Relaxed structures: In2Se3-tet on HfNI

In the stack, the two sheets are strained by up to about 3% to share a cell.

The stack (Hf8I8In6N8Se9), relaxed in r2SCAN+rVV10:
39
Lattice="7.1822 0 0 -3.5911 6.2199 0 0 0 31.3311" pbc="T T F"
I 1.795 1.037 6.939
I 5.387 1.037 6.939
I 0 4.147 6.939
I 3.591 4.147 6.939
Hf 0 0 9.156
Hf 3.591 0.001 9.156
Hf 1.796 3.11 9.156
Hf 5.386 3.109 9.156
N 0 2.074 9.584
N 3.591 2.073 9.583
N -1.795 5.183 9.584
N 1.796 5.184 9.584
N 0 0 11.335
N 3.591 0.002 11.333
N 1.798 3.109 11.333
N 5.384 3.108 11.333
Hf 0 2.074 11.756
Hf 3.591 2.073 11.759
Hf -1.795 5.183 11.756
Hf 1.796 5.183 11.756
I 1.8 1.04 13.99
I 5.388 1.034 13.993
I -0.005 4.144 13.951
I 3.59 4.149 13.993
Se 0.309 0.171 17.639
Se 3.9 2.244 17.638
Se 0.314 4.319 17.669
In 5.101 0.179 18.83
In 1.509 2.238 18.829
In -2.089 4.317 18.827
Se -2.085 4.316 21.348
Se 5.098 0.174 21.351
Se 1.508 2.241 21.35
In 2.704 0.169 23.005
In -0.888 2.239 23.005
In 2.703 4.316 23.004
Se 0.311 0.168 24.274
Se 3.9 2.243 24.274
Se 0.31 4.315 24.273
